Relaxed structures from a DFT study of Ge on As's site at the coherent twin boundary on (111) in InAs (F-43m)

They can include metastable forms and reference structures, such as a clean host or a free molecule. Learned potentials proposed many of the starting structures, and made any amorphous part.

A guest at one site (As119GeIn120, charge -1), relaxed in r2SCAN:
240
Lattice="12.9594 -7.4821 0 0 14.9643 0 0 0 35.287" pbc="T T T"
As 6.481 -3.74 2.638
As 10.802 -3.741 2.638
As 0.002 0 2.637
As 4.322 0 2.638
As 8.642 0 2.635
As 2.162 3.741 2.638
As 6.482 3.742 2.638
As 10.802 3.741 2.638
As 0.002 7.482 2.638
As 4.322 7.482 2.635
As 8.642 7.482 2.638
As 2.162 11.223 2.638
In 8.641 -4.987 3.522
In 2.162 -1.246 3.523
In 6.483 -1.246 3.521
In 10.801 -1.246 3.521
In 0.002 2.494 3.523
In 4.323 2.495 3.522
In 8.642 2.493 3.521
In 2.163 6.236 3.521
In 6.481 6.236 3.521
In 10.802 6.236 3.523
In 0.002 9.976 3.522
In 4.322 9.975 3.521
As 8.641 -4.988 6.162
As 2.162 -1.247 6.163
As 6.484 -1.246 6.162
As 10.8 -1.245 6.162
As 0.002 2.495 6.163
As 4.322 2.495 6.162
As 8.641 2.492 6.162
As 2.164 6.237 6.162
As 6.479 6.236 6.162
As 10.801 6.235 6.163
As 0.002 9.976 6.162
As 4.322 9.974 6.162
In 4.325 -2.495 7.049
In 0.002 4.992 7.049
In 8.639 4.987 7.049
In 10.801 -6.234 7.056
In 8.643 -2.494 7.057
In 2.163 1.248 7.055
In 6.481 1.247 7.057
In 10.802 1.248 7.057
In 4.322 4.988 7.057
In 2.162 8.731 7.057
In 6.483 8.729 7.057
In 0.002 12.47 7.056
As 10.802 -6.236 9.703
As 4.327 -2.498 9.695
As 8.643 -2.496 9.707
As 2.158 1.246 9.702
As 6.478 1.245 9.707
As 10.8 1.25 9.707
As 0.001 4.996 9.695
As 4.318 4.986 9.707
As 8.634 4.984 9.695
As 2.161 8.733 9.707
As 6.483 8.728 9.707
As 0.001 12.473 9.703
In 8.644 -4.991 10.596
In 2.169 -1.252 10.587
In 6.481 -1.25 10.592
In 10.802 -1.245 10.592
In 0 2.504 10.587
In 4.315 2.491 10.596
In 8.637 2.494 10.592
In 2.158 6.237 10.592
In 6.479 6.232 10.592
In 10.792 6.23 10.587
In 0 9.981 10.596
In 4.323 9.977 10.592
As 8.648 -4.993 13.235
As 2.152 -1.242 13.214
As 6.478 -1.248 13.231
As 10.801 -1.248 13.231
As 0 2.485 13.215
As 4.312 2.49 13.235
As 8.639 2.496 13.231
As 2.158 6.235 13.231
As 6.481 6.234 13.231
As 10.806 6.239 13.214
As 0 9.985 13.235
As 4.32 9.978 13.231
In 6.486 -3.745 14.112
In 10.814 -3.745 14.12
In 4.309 -0.01 14.12
In 8.639 0 14.109
In 2.145 3.738 14.12
In 6.473 3.737 14.112
In 10.795 3.755 14.12
In -0.001 7.49 14.112
In 4.32 7.482 14.109
In 8.649 7.472 14.121
In 2.163 11.237 14.12
In -0.001 -0.001 14.17
Ge 12.958 -7.482 16.755
As 6.474 -3.739 16.757
As 10.783 -3.743 16.763
As 4.325 0.013 16.763
As 8.639 0 16.753
As 2.173 3.74 16.763
As 6.482 3.743 16.756
As 10.806 3.729 16.763
As -0.001 7.477 16.757
As 4.318 7.483 16.753
As 8.633 7.495 16.764
As 2.149 11.213 16.763
In 10.847 -6.264 17.612
In 8.636 -2.491 17.626
In 12.957 -2.508 17.617
In 2.11 1.219 17.61
In 6.482 1.246 17.626
In 10.796 1.243 17.626
In 4.319 4.992 17.626
In 8.648 4.994 17.617
In 12.956 5.044 17.612
In 2.16 8.727 17.626
In 6.474 8.729 17.626
In 4.307 12.476 17.617
As 4.311 -2.49 20.273
As 8.633 -2.494 20.278
As 12.957 -2.502 20.272
As 10.8 1.243 20.278
As 2.172 1.256 20.275
As 6.48 1.251 20.278
As 4.323 4.988 20.278
As 8.645 4.992 20.272
As 12.958 4.97 20.276
As 2.155 8.725 20.278
As 6.475 8.733 20.278
As 10.782 8.737 20.277
In 12.957 -5.004 21.145
In 10.799 -1.253 21.149
In 2.144 -1.239 21.145
In 6.472 -1.246 21.148
In 8.641 2.498 21.149
In 2.156 6.229 21.148
In 6.483 6.236 21.149
In 10.81 6.242 21.146
In 4.313 9.98 21.149
In 4.317 2.494 21.162
In 12.957 2.493 21.162
In 8.637 9.976 21.163
As 8.631 -4.985 23.812
As 12.958 -4.988 23.8
As 2.158 -1.247 23.8
As 6.476 -1.246 23.801
As 10.798 -1.25 23.801
As 4.324 2.498 23.811
As 8.64 2.495 23.801
As 12.958 2.486 23.812
As 2.158 6.232 23.801
As 6.48 6.236 23.801
As 10.798 6.235 23.8
As 4.316 9.977 23.801
In 6.472 -3.738 24.689
In 10.798 -3.744 24.685
In 4.315 0.001 24.685
In 8.637 -0.001 24.682
In 12.957 -0.007 24.689
In 2.157 3.738 24.685
In 6.483 3.744 24.689
In 10.799 3.742 24.685
In 4.318 7.482 24.682
In 8.639 7.482 24.685
In 12.957 7.482 24.684
In 2.156 11.224 24.685
As 6.477 -3.74 27.348
As 10.799 -3.741 27.345
As 0 0 27.344
As 4.319 0 27.345
As 8.639 0 27.343
As 2.16 3.741 27.345
As 6.482 3.743 27.348
As 10.799 3.741 27.345
As 0 7.479 27.348
As 4.32 7.482 27.343
As 8.64 7.482 27.345
As 2.16 11.223 27.345
In 8.639 -4.987 28.222
In 2.16 -1.246 28.223
In 6.48 -1.245 28.224
In 10.798 -1.248 28.224
In 0 2.494 28.223
In 4.321 2.495 28.222
In 8.641 2.494 28.224
In 2.161 6.234 28.224
In 6.48 6.237 28.224
In 10.8 6.236 28.223
In 0 9.976 28.222
In 4.318 9.976 28.224
As 8.64 -4.988 30.869
As 2.16 -1.247 30.87
As 6.481 -1.246 30.871
As 10.8 -1.247 30.871
As 0.001 2.494 30.87
As 4.321 2.494 30.869
As 8.641 2.494 30.871
As 2.161 6.235 30.871
As 6.48 6.236 30.871
As 10.8 6.235 30.87
As 0.001 9.976 30.869
As 4.32 9.976 30.871
In 10.8 -6.235 31.751
In 4.321 -2.494 31.751
In 8.64 -2.494 31.752
In 2.161 1.248 31.751
In 6.48 1.248 31.752
In 10.801 1.247 31.752
In 0.001 4.988 31.751
In 4.321 4.988 31.752
In 8.641 4.989 31.751
In 2.16 8.729 31.752
In 6.481 8.73 31.752
In 0.001 12.47 31.751
As 10.801 -6.235 34.397
As 4.321 -2.494 34.397
As 8.641 -2.494 34.398
As 2.162 1.247 34.397
As 6.481 1.248 34.397
As 10.802 1.247 34.397
As 0.002 4.988 34.397
As 4.322 4.988 34.397
As 8.641 4.988 34.397
As 2.161 8.729 34.397
As 6.482 8.73 34.397
As 0.002 12.47 34.397
In 6.481 -3.74 35.281
In 10.801 -3.741 35.281
In 0.002 0 35.28
In 4.322 0 35.281
In 8.642 0 35.278
In 2.162 3.741 35.281
In 6.482 3.742 35.281
In 10.802 3.742 35.281
In 0.002 7.482 35.281
In 4.322 7.482 35.278
In 8.642 7.483 35.281
In 2.162 11.224 35.281
